Relaxed structures: I41/a ZrGeO4(001) on Cmc21 Ge2ON2(010)

2 cells of ZrGeO4(001) on 1 of Ge2ON2(010), with [100] along [001]; the film is strained by +4.9% and −4.5% in the plane and +0.4% along its normal. The learned potential PET-MAD placed the film on the substrate, for up to three pairs of terminations. DFT then relaxed up to 6 Å on each side of the interface, with the rest of the substrate held and the rest of the film rigid, and the same atoms of each slab alone.

The interface (42 Ge, 28 N, 70 O and 14 Zr atoms), relaxed in r2SCAN+rVV10:
154
Lattice="5.1091 0 0 0 9.3015 0 0 0 51.2" pbc="T T F"
O 0.582 4.654 6.709
N 3.266 2.849 6.774
N 3.267 6.454 6.774
Ge 4.915 3.132 7.127
Ge 4.918 6.178 7.123
O 2.805 0.001 7.485
Ge 2.592 1.68 7.964
Ge 2.595 7.623 7.965
N 0.803 2.072 8.187
N 0.805 7.232 8.188
N 3.321 1.869 9.673
N 3.323 7.434 9.674
Ge 0.008 1.625 9.802
Ge 0.01 7.679 9.803
O 0.497 0.002 10.239
O 2.974 4.651 10.346
Ge 2.573 3.017 10.884
Ge 2.573 6.285 10.884
N 0.778 2.733 11.039
N 0.779 6.571 11.039
N 3.332 2.742 12.526
N 3.332 6.56 12.526
Ge 0.016 3.03 12.673
Ge 0.016 6.272 12.673
O 3.016 0 13.233
O 0.462 4.651 13.198
Ge 2.571 1.621 13.758
Ge 2.571 7.68 13.758
N 0.777 1.909 13.906
N 0.777 7.392 13.906
N 3.332 1.909 15.399
N 3.332 7.392 15.399
Ge 0.016 1.621 15.546
Ge 0.016 7.68 15.546
O 0.462 0 16.071
O 3.016 4.651 16.107
Ge 2.571 3.03 16.632
Ge 2.571 6.272 16.632
N 0.777 2.742 16.779
N 0.777 6.56 16.779
N 3.332 2.742 18.272
N 3.332 6.56 18.272
Ge 0.016 3.03 18.42
Ge 0.016 6.272 18.42
O 0.462 4.651 18.945
O 3.016 0 18.98
Ge 2.571 1.621 19.505
Ge 2.571 7.68 19.505
N 0.777 1.909 19.653
N 0.777 7.392 19.653
N 3.349 1.925 21.131
N 3.324 7.377 21.136
Ge 0.024 1.613 21.291
Ge 0.004 7.671 21.297
O 0.437 9.294 21.814
O 2.967 4.654 21.882
Ge 2.592 3.015 22.384
Ge 2.539 6.286 22.382
N 0.817 2.671 22.555
N 0.761 6.615 22.579
N 3.388 2.628 23.987
N 3.3 6.637 23.991
Ge 0.059 2.974 24.19
Ge 5.079 6.334 24.23
O 0.203 4.659 24.589
O 3.013 9.258 24.923
Ge 2.521 1.642 25.225
Ge 2.459 7.629 25.252
N 0.858 2.212 25.636
N 0.737 7.261 25.614
O 3.449 6.821 26.677
O 3.521 1.844 26.765
O 1.262 4.673 26.964
O 1.362 9.269 27.074
Zr 0.181 3.152 27.61
Ge 2.571 5.568 27.645
Zr 0.15 7.809 27.685
Ge 2.596 0.843 27.929
O 3.646 4.354 28.309
O 1.726 6.759 28.646
O 3.641 8.931 28.587
O 1.716 2.155 28.673
O 4.293 2.104 29.431
O 4.332 6.746 29.443
O 0.995 4.26 29.541
O 1.03 8.951 29.572
Ge 0.097 0.906 30.392
Zr 2.637 3.222 30.351
Ge 0.122 5.539 30.365
Zr 2.67 7.838 30.361
O 3.858 0.085 31.22
O 1.435 1.727 31.248
O 3.851 4.736 31.17
O 1.438 6.358 31.247
O 3.872 2.41 32.153
O 1.479 4.019 32.153
O 3.872 7.061 32.153
O 1.479 8.67 32.153
Zr 2.676 0.888 33.041
Ge 0.121 3.213 32.977
Zr 2.676 5.538 33.041
Ge 0.121 7.864 32.977
O 0.984 1.965 33.882
O 4.366 4.459 33.883
O 0.984 6.615 33.882
O 4.366 9.11 33.883
O 3.536 1.964 34.798
O 1.811 4.461 34.797
O 3.536 6.614 34.798
O 1.811 9.111 34.797
Zr 0.12 0.89 35.639
Zr 0.12 5.54 35.639
Ge 2.676 3.214 35.703
Ge 2.676 7.865 35.703
O 1.319 2.409 36.527
O 4.035 4.018 36.525
O 1.319 7.06 36.527
O 4.035 8.669 36.525
O 1.318 0.085 37.449
O 4.034 1.694 37.448
O 1.318 4.736 37.449
O 4.034 6.344 37.448
Ge 2.676 0.888 38.272
Zr 0.122 3.213 38.336
Ge 2.676 5.539 38.272
Zr 0.122 7.864 38.336
O 1.811 2.134 39.178
O 3.538 4.29 39.177
O 1.811 6.785 39.178
O 3.538 8.941 39.177
O 4.374 2.14 40.122
O 0.978 4.286 40.121
O 4.374 6.791 40.122
O 0.978 8.937 40.121
Zr 2.674 3.213 40.917
Zr 2.674 7.864 40.917
Ge 0.121 0.888 41.045
Ge 0.121 5.539 41.045
O 3.838 0.058 41.783
O 1.517 1.714 41.784
O 3.838 4.709 41.783
O 1.517 6.365 41.784
O 3.977 2.325 42.839
O 1.384 4.097 42.839
O 3.977 6.976 42.839
O 1.384 8.748 42.839
Zr 2.679 0.886 43.555
Zr 2.679 5.537 43.555
Ge 0.125 3.211 43.771
Ge 0.125 7.862 43.771
O 1.238 2.03 44.506
O 4.122 4.395 44.504
O 1.238 6.681 44.506
O 4.122 9.046 44.504

The strained slab of I41/a ZrGeO4(001) alone (14 Ge, 56 O and 14 Zr atoms), relaxed in r2SCAN+rVV10:
84
Lattice="5.1091 0 0 0 9.3015 0 0 0 30.72" pbc="T T F"
O 3.952 1.867 6.532
O 1.371 4.537 6.532
O 3.952 6.518 6.532
O 1.371 9.188 6.532
Ge 2.662 0.877 7.241
Ge 2.662 5.527 7.241
Zr 0.107 3.202 7.499
Zr 0.107 7.853 7.499
O 1.758 2.088 8.198
O 3.565 4.316 8.198
O 1.758 6.738 8.198
O 3.565 8.967 8.198
O 4.355 2.142 9.229
O 0.968 4.262 9.229
O 4.355 6.793 9.229
O 0.968 8.913 9.229
Zr 2.662 3.202 9.999
Zr 2.662 7.853 9.999
Ge 0.107 0.877 10.107
Ge 0.107 5.528 10.107
O 3.85 0.061 10.899
O 1.472 1.693 10.899
O 3.85 4.712 10.899
O 1.472 6.344 10.899
O 3.858 2.398 11.834
O 1.464 4.007 11.834
O 3.858 7.049 11.834
O 1.464 8.658 11.834
Zr 2.662 0.876 12.722
Ge 0.107 3.202 12.658
Zr 2.662 5.527 12.722
Ge 0.107 7.853 12.658
O 0.969 1.953 13.563
O 4.351 4.447 13.564
O 0.969 6.604 13.563
O 4.351 9.098 13.564
O 3.521 1.952 14.479
O 1.797 4.449 14.479
O 3.521 6.603 14.479
O 1.797 9.1 14.479
Zr 0.105 0.878 15.32
Zr 0.105 5.529 15.32
Ge 2.661 3.202 15.384
Ge 2.661 7.853 15.384
O 1.305 2.397 16.208
O 4.02 4.006 16.207
O 1.305 7.048 16.208
O 4.02 8.657 16.207
O 1.303 0.073 17.13
O 4.019 1.682 17.129
O 1.303 4.724 17.13
O 4.019 6.333 17.129
Ge 2.661 0.876 17.953
Zr 0.107 3.201 18.017
Ge 2.661 5.527 17.953
Zr 0.107 7.852 18.017
O 1.796 2.122 18.859
O 3.524 4.279 18.858
O 1.796 6.773 18.859
O 3.524 8.929 18.858
O 4.359 2.128 19.803
O 0.963 4.274 19.802
O 4.359 6.779 19.803
O 0.963 8.925 19.802
Zr 2.659 3.202 20.598
Zr 2.659 7.853 20.598
Ge 0.107 0.876 20.726
Ge 0.107 5.527 20.726
O 3.824 0.046 21.464
O 1.502 1.702 21.465
O 3.824 4.697 21.464
O 1.502 6.353 21.465
O 3.962 2.314 22.52
O 1.369 4.085 22.52
O 3.962 6.965 22.52
O 1.369 8.736 22.52
Zr 2.665 0.874 23.236
Zr 2.665 5.525 23.236
Ge 0.111 3.2 23.452
Ge 0.111 7.851 23.452
O 1.223 2.018 24.187
O 4.107 4.383 24.185
O 1.223 6.669 24.187
O 4.107 9.034 24.185

The interface (42 Ge, 28 N, 70 O and 14 Zr atoms), relaxed in r2SCAN+rVV10:
154
Lattice="5.1091 0 0 0 9.3015 0 0 0 51.84" pbc="T T F"
O 3.156 0.003 6.644
N 0.742 1.792 7.277
N 0.745 7.508 7.28
Ge 2.404 1.405 7.438
Ge 2.405 7.902 7.437
N 3.365 1.955 8.82
N 3.366 7.345 8.818
Ge 0.056 1.617 8.939
Ge 0.057 7.69 8.94
O 3.008 4.651 9.525
O 0.296 0.002 9.647
Ge 2.566 3.051 10.073
Ge 2.565 6.25 10.072
N 0.783 2.75 10.197
N 0.782 6.555 10.198
N 3.338 2.751 11.696
N 3.337 6.552 11.694
Ge 0.023 3.03 11.835
Ge 0.021 6.271 11.835
O 3.016 0 12.392
O 0.462 4.651 12.356
Ge 2.571 1.621 12.917
Ge 2.571 7.68 12.917
N 0.777 1.909 13.064
N 0.777 7.392 13.064
N 3.332 1.909 14.557
N 3.332 7.392 14.557
Ge 0.016 1.621 14.704
Ge 0.016 7.68 14.704
O 0.462 0 15.229
O 3.016 4.651 15.265
Ge 2.571 3.03 15.79
Ge 2.571 6.272 15.79
N 0.777 2.742 15.937
N 0.777 6.56 15.937
N 3.332 2.742 17.431
N 3.332 6.56 17.431
Ge 0.016 3.03 17.578
Ge 0.016 6.272 17.578
O 3.016 0 18.139
O 0.462 4.651 18.103
Ge 2.571 1.621 18.663
Ge 2.571 7.68 18.663
N 0.777 1.909 18.811
N 0.777 7.392 18.811
N 3.332 1.909 20.304
N 3.332 7.392 20.304
Ge 0.016 1.621 20.451
Ge 0.016 7.68 20.451
O 0.462 0 20.976
O 3.016 4.651 21.012
Ge 2.583 3.025 21.534
N 0.787 2.771 21.64
Ge 2.569 6.277 21.557
N 0.769 6.55 21.673
N 3.368 2.683 23.149
N 3.306 6.565 23.221
Ge 0.031 3.045 23.266
Ge 5.1 6.26 23.296
O 0.448 4.648 23.836
O 2.995 9.26 24.077
Ge 2.651 1.65 24.499
N 0.853 1.928 24.464
N 0.737 7.345 24.552
Ge 2.548 7.61 24.569
Ge 5.083 1.612 25.958
N 3.397 2.141 26.082
Ge 4.977 7.53 26.116
N 3.225 7.248 26.241
O 0.423 9.174 26.627
O 0.76 6.521 27.365
O 0.794 2.026 27.517
O 3.602 4.479 27.561
O 3.27 0.168 27.921
Ge 4.884 0.705 28.428
Zr 2.54 2.989 28.37
Ge 4.86 5.368 28.364
Zr 2.415 7.76 28.404
O 0.87 4.242 29.11
O 4.023 6.677 29.222
O 0.728 8.823 29.272
O 4.148 2.042 29.359
O 1.521 6.648 30.136
O 1.599 2.009 30.158
O 3.358 4.181 30.181
O 3.274 8.752 30.311
Zr 5.01 3.092 31.029
Ge 2.44 5.429 31.033
Zr 4.978 7.744 31.046
Ge 2.441 0.776 31.114
O 3.793 1.596 31.936
O 1.103 4.61 31.872
O 3.78 6.231 31.895
O 1.064 9.275 31.916
O 1.102 2.291 32.84
O 3.817 3.9 32.84
O 1.102 6.941 32.84
O 3.817 8.55 32.84
Zr 5.015 0.768 33.727
Ge 2.459 3.094 33.663
Zr 5.015 5.419 33.727
Ge 2.459 7.745 33.663
O 3.322 1.845 34.569
O 1.595 4.34 34.569
O 3.322 6.496 34.569
O 1.595 8.991 34.569
O 0.765 1.844 35.485
O 4.149 4.341 35.484
O 0.765 6.495 35.485
O 4.149 8.992 35.484
Zr 2.458 0.77 36.325
Zr 2.458 5.421 36.325
Ge 5.014 3.095 36.389
Ge 5.014 7.745 36.389
O 3.658 2.29 37.213
O 1.264 3.898 37.212
O 3.658 6.94 37.213
O 1.264 8.549 37.212
O 1.263 1.574 38.135
O 3.656 4.616 38.135
O 1.263 6.225 38.135
O 3.656 9.267 38.135
Ge 5.014 0.769 38.959
Zr 2.46 3.094 39.023
Ge 5.014 5.419 38.959
Zr 2.46 7.744 39.023
O 4.149 2.014 39.865
O 0.767 4.171 39.864
O 4.149 6.665 39.865
O 0.767 8.822 39.864
O 1.603 2.021 40.809
O 3.316 4.167 40.807
O 1.603 6.671 40.809
O 3.316 8.818 40.807
Zr 5.012 3.094 41.604
Zr 5.012 7.745 41.604
Ge 2.459 0.769 41.732
Ge 2.459 5.42 41.732
O 3.855 1.595 42.471
O 1.067 4.589 42.469
O 3.855 6.246 42.471
O 1.067 9.24 42.469
O 1.206 2.206 43.526
O 3.722 3.978 43.526
O 1.206 6.857 43.526
O 3.722 8.628 43.526
Zr 5.017 0.767 44.242
Zr 5.017 5.417 44.242
Ge 2.463 3.092 44.458
Ge 2.463 7.743 44.458
O 3.576 1.911 45.193
O 1.351 4.275 45.191
O 3.576 6.561 45.193
O 1.351 8.926 45.191
